Relaxed crystal structures

YTiN2 (P63/mmc), relaxed in r2SCAN:
{"group": "P6_3/mmc", "cell": {"a": 3.174, "c": 10.867}, "sites": [["Y", "2a", 0, 0, 0], ["Ti", "2c", "1/3", "2/3", 0.25], ["N", "4f", "1/3", "2/3", 0.6351]]}

YTiN2 (Pnma), relaxed in r2SCAN:
{"group": "Pnma", "cell": {"a": 5.542, "b": 3.257, "c": 10.678}, "sites": [["Y", "4c", 0.0895, 0.25, 0.1425], ["Ti", "4c", 0.4084, 0.25, 0.8928], ["N", "4c", 0.1597, 0.25, 0.7564], ["N", "4c", 0.7255, 0.25, 0.0115]]}

YTiN2 (C2/m), relaxed in r2SCAN:
{"group": "C2/m", "cell": {"a": 11.244, "b": 3.259, "c": 5.538, "beta": 108.28}, "sites": [["Y", "4i", 0.3918, 0, 0.1823], ["Ti", "4i", 0.1417, 0, 0.3425], ["N", "4i", 0.2649, 0, 0.7337], ["N", "2a", 0, 0, 0], ["N", "2c", 0, 0, 0.5]]}

YTiN2 (P1), relaxed in r2SCAN:
{"group": "P1", "cell": {"a": 5.989, "b": 5.991, "c": 27.064, "alpha": 92.1, "beta": 85.78, "gamma": 120.01}, "sites": [["N", "1a", 0.44, 0, 0], ["N", "1a", -0.0467, 0.4943, 0], ["N", "1a", 0.4593, 0.5131, 0], ["Ti", "1a", 0.2688, 0.6689, 0.0449], ["Ti", "1a", 0.7624, 0.6585, 0.0448], ["Ti", "1a", 0.2795, 0.1727, 0.0449], ["Ti", "1a", 0.7651, 0.1756, 0.0449], ["N", "1a", 0.588, 0.3356, 0.0887], ["N", "1a", 0.0866, 0.3342, 0.0891], ["N", "1a", 0.5892, 0.8363, 0.0891], ["N", "1a", 0.0873, 0.8367, 0.0891], ["Ti", "1a", 0.9067, 0.0026, 0.1332], ["Ti", "1a", 0.4062, 0.0027, 0.1342], ["Ti", "1a", 0.9058, 0.5025, 0.1341], ["Ti", "1a", 0.4068, 0.5022, 0.1341], ["N", "1a", 0.2243, 0.669, 0.1796], ["N", "1a", 0.7243, 0.6693, 0.1796], ["N", "1a", 0.2239, 0.1688, 0.1797], ["N", "1a", 0.7244, 0.1688, 0.1797], ["Ti", "1a", 0.5417, 0.3352, 0.2261], ["Ti", "1a", 0.0412, 0.3325, 0.2248], ["Ti", "1a", 0.5455, 0.8372, 0.2249], ["Ti", "1a", 0.0402, 0.8369, 0.2249], ["N", "1a", 0.8606, 0.0025, 0.2707], ["N", "1a", 0.362, 0.0044, 0.2697], ["N", "1a", 0.8587, 0.5012, 0.2697], ["N", "1a", 0.362, 0.5012, 0.2698], ["Ti", "1a", 0.1808, 0.6692, 0.3112], ["Ti", "1a", 0.6782, 0.6686, 0.3174], ["Ti", "1a", 0.1787, 0.1692, 0.3174], ["Ti", "1a", 0.6785, 0.1692, 0.3174], ["N", "1a", 0.4974, 0.3355, 0.3602], ["N", "1a", 0.0017, 0.3361, 0.3574], ["N", "1a", 0.4977, 0.8383, 0.3573], ["N", "1a", -0.0045, 0.832, 0.3573], ["Ti", "1a", 0.4734, 0.3356, 0.4321], ["Y", "1a", 0.813, 0.0024, 0.414], ["Y", "1a", 0.1451, 0.6688, 0.4164], ["N", "1a", 0.164, 0.0361, 0.4653], ["N", "1a", 0.762, 0.3368, 0.4653], ["N", "1a", 0.4612, 0.6339, 0.4653], ["Y", "1a", 0.4431, 0.0029, 0.5235], ["Y", "1a", 0.7758, 0.6686, 0.5235], ["Y", "1a", 0.1101, 0.3355, 0.5235], ["N", "1a", 0.7604, 0.0022, 0.5712], ["N", "1a", 0.0938, 0.669, 0.5714], ["N", "1a", 0.4267, 0.3357, 0.5725], ["Y", "1a", 0.0762, 0.0029, 0.6266], ["Y", "1a", 0.7414, 0.3358, 0.6267], ["Y", "1a", 0.4086, 0.6682, 0.6267], ["N", "1a", 0.3917, 0.0023, 0.6779], ["N", "1a", 0.725, 0.6689, 0.6779], ["N", "1a", 0.0584, 0.3357, 0.6779], ["Y", "1a", 0.7082, 0.002, 0.7298], ["Y", "1a", 0.0414, 0.6696, 0.7298], ["Y", "1a", 0.3738, 0.3353, 0.7299], ["N", "1a", 0.0234, 0.0023, 0.7834], ["N", "1a", 0.6897, 0.3357, 0.7841], ["N", "1a", 0.3564, 0.6689, 0.7839], ["Y", "1a", 0.3412, 0.0031, 0.8334], ["Y", "1a", 0.6731, 0.6678, 0.8334], ["Y", "1a", 0.0058, 0.3359, 0.8334], ["N", "1a", 0.6641, 0.0011, 0.8894], ["N", "1a", -0.0107, 0.6795, 0.8894], ["N", "1a", 0.3108, 0.3263, 0.8894], ["Y", "1a", -0.0268, 0.0023, 0.9346], ["Y", "1a", 0.6371, 0.3355, 0.9422], ["Y", "1a", 0.3054, 0.6689, 0.9378]]}

YTiN2 (P4/n), relaxed in r2SCAN:
{"group": "P4/n", "origin": 1, "cell": {"a": 6.748, "c": 21.878}, "sites": [["Y", "2a", 0, 0, 0], ["Y", "2c", 0, 0.5, -0.0001], ["N", "4d", 0.25, 0.25, 0], ["N", "4f", 0, 0, 0.1142], ["N", "2c", 0, 0.5, 0.1157], ["N", "2c", 0, 0.5, 0.8885], ["Y", "8g", 0.2515, 0.7527, 0.1135], ["Y", "4f", 0, 0, 0.2245], ["Y", "2c", 0, 0.5, 0.2219], ["Y", "2c", 0, 0.5, 0.7697], ["N", "8g", 0.245, 0.7583, 0.2225], ["Ti", "2c", 0, 0.5, 0.3655], ["Ti", "8g", 0.2024, 0.8802, 0.3581], ["N", "2c", 0, 0.5, 0.6505], ["N", "8g", 0.3008, 0.5926, 0.3551], ["N", "2c", 0, 0.5, 0.4538], ["N", "8g", 0.2009, 0.8979, 0.4504], ["Ti", "2c", 0, 0.5, 0.5498], ["Ti", "8g", 0.3046, 0.6005, 0.4528]]}

YTiN2 (P3), relaxed in r2SCAN:
{"group": "P3", "cell": {"a": 5.993, "c": 32.278}, "sites": [["N", "3d", 0.3357, 0.0154, 0], ["Ti", "3d", 0.8565, 0.1753, 0.0512], ["N", "1c", "2/3", "1/3", 0.0846], ["N", "3d", 0.1636, 0.8392, 0.0883], ["Ti", "1a", 0, 0, 0.1278], ["Ti", "3d", 0.5037, 0.0016, 0.1223], ["N", "3d", 0.8316, 0.1679, 0.1624], ["Ti", "1c", "2/3", "1/3", 0.1992], ["Ti", "3d", 0.1628, 0.8387, 0.2013], ["N", "1a", 0, 0, 0.2377], ["N", "3d", 0.4993, -0.0014, 0.2375], ["Ti", "1b", "1/3", "2/3", 0.2768], ["Ti", "3d", 0.8316, 0.1677, 0.2752], ["N", "1c", "2/3", "1/3", 0.3137], ["N", "3d", 0.1683, 0.8318, 0.3132], ["Ti", "1a", 0, 0, 0.3477], ["Ti", "3d", 0.4994, -0.0014, 0.3532], ["N", "1b", "1/3", "2/3", 0.3885], ["N", "3d", 0.8301, 0.1633, 0.3864], ["Y", "1c", "2/3", "1/3", 0.4338], ["Y", "1a", 0, 0, 0.4357], ["Ti", "1b", "1/3", "2/3", 0.4491], ["N", "3d", 0.632, 0.668, 0.4766], ["Y", "3d", 0.666, -0.0008, 0.5256], ["N", "1a", 0, 0, 0.5651], ["N", "1b", "1/3", "2/3", 0.5661], ["N", "1c", "2/3", "1/3", 0.5648], ["Y", "3d", 0.3331, -0.0009, 0.6125], ["N", "3d", 0.6667, 0.0002, 0.6536], ["Y", "1a", 0, 0, 0.6996], ["Y", "1b", "1/3", "2/3", 0.6998], ["Y", "1c", "2/3", "1/3", 0.6996], ["N", "3d", 0.3333, -0.0001, 0.7415], ["Y", "3d", 0.6672, 0.0005, 0.787], ["N", "1a", 0, 0, 0.8291], ["N", "1b", "1/3", "2/3", 0.8293], ["N", "1c", "2/3", "1/3", 0.8291], ["Y", "3d", 0.3333, -0.0021, 0.8746], ["N", "3d", 0.666, -0.0009, 0.9167], ["Y", "1a", 0, 0, 0.9604], ["Y", "1b", "1/3", "2/3", 0.9668], ["Y", "1c", "2/3", "1/3", 0.9604]]}

YTiN2 (P3), relaxed in r2SCAN:
{"group": "P3", "cell": {"a": 5.983, "c": 27.088}, "sites": [["N", "3d", 0.3457, 0.9783, 0], ["Ti", "1b", "1/3", "2/3", 0.048], ["Ti", "3d", 0.8546, 0.1838, 0.0589], ["N", "1c", "2/3", "1/3", 0.0992], ["N", "3d", 0.1669, 0.8286, 0.0994], ["Ti", "1a", 0, 0, 0.1457], ["Ti", "3d", 0.5016, -0.0029, 0.1444], ["N", "1b", "1/3", "2/3", 0.1906], ["N", "3d", 0.8337, 0.1676, 0.1903], ["Ti", "1c", "2/3", "1/3", 0.2369], ["Ti", "3d", 0.1665, 0.8347, 0.2357], ["N", "1a", 0, 0, 0.2812], ["N", "3d", 0.5016, 0.0027, 0.2804], ["Ti", "1b", "1/3", "2/3", 0.3218], ["Ti", "3d", 0.8331, 0.167, 0.328], ["N", "1c", "2/3", "1/3", 0.3705], ["N", "3d", 0.1701, 0.8363, 0.3678], ["Y", "1a", 0, 0, 0.4243], ["Y", "1b", "1/3", "2/3", 0.4267], ["Ti", "1c", "2/3", "1/3", 0.4423], ["N", "3d", 0.6655, 0.0338, 0.4753], ["Y", "3d", 0.3336, 0.0006, 0.5335], ["N", "1a", 0, 0, 0.5809], ["N", "1b", "1/3", "2/3", 0.581], ["N", "1c", "2/3", "1/3", 0.5822], ["Y", "3d", 0.6666, 0.0007, 0.6366], ["N", "3d", 0.3334, -0.0001, 0.6871], ["Y", "1a", 0, 0, 0.7398], ["Y", "1b", "1/3", "2/3", 0.7397], ["Y", "1c", "2/3", "1/3", 0.7399], ["N", "3d", 0.6668, 0.0001, 0.7924], ["Y", "3d", 0.3337, 0, 0.8433], ["N", "1a", 0, 0, 0.8976], ["N", "1b", "1/3", "2/3", 0.8971], ["N", "1c", "2/3", "1/3", 0.8976], ["Y", "3d", 0.6663, -0.0018, 0.9472]]}

YTiN2 (P4/nmm), relaxed in r2SCAN:
{"group": "P4/nmm", "origin": 2, "cell": {"a": 3.685, "c": 7.762}, "sites": [["Y", "2c", 0.25, 0.25, 0.8581], ["Ti", "2c", 0.25, 0.25, 0.4056], ["N", "2c", 0.25, 0.25, 0.1543], ["N", "2b", 0.75, 0.25, 0.5]]}

Y11Ti9N20 (P3), no spin, relaxed in r2SCAN:
{"group": "P3", "cell": {"a": 5.983, "c": 16.473}, "sites": [["N", "3d", 0.49, -0.0014, 0], ["Ti", "1b", "1/3", "2/3", 0.0751], ["Ti", "3d", 0.8296, 0.1736, 0.0729], ["N", "1c", "2/3", "1/3", 0.1465], ["N", "3d", 0.1675, 0.8334, 0.1462], ["Ti", "1a", 0, 0, 0.2136], ["Ti", "3d", 0.4994, -0.0017, 0.2242], ["N", "1b", "1/3", "2/3", 0.2949], ["N", "3d", 0.8308, 0.1635, 0.2898], ["Y", "1c", "2/3", "1/3", 0.3824], ["Y", "1a", 0, 0, 0.3865], ["Ti", "1b", "1/3", "2/3", 0.4125], ["N", "3d", 0.6341, 0.6678, 0.4673], ["Y", "3d", 0.6676, 0.0009, 0.5609], ["N", "1a", 0, 0, 0.6422], ["N", "1b", "1/3", "2/3", 0.6441], ["N", "1c", "2/3", "1/3", 0.6428], ["Y", "3d", 0.335, 0.0003, 0.7287], ["N", "3d", 0.6754, -0.0012, 0.8179], ["Y", "1a", 0, 0, 0.8928], ["Y", "1b", "1/3", "2/3", 0.899], ["Y", "1c", "2/3", "1/3", 0.9051]]}
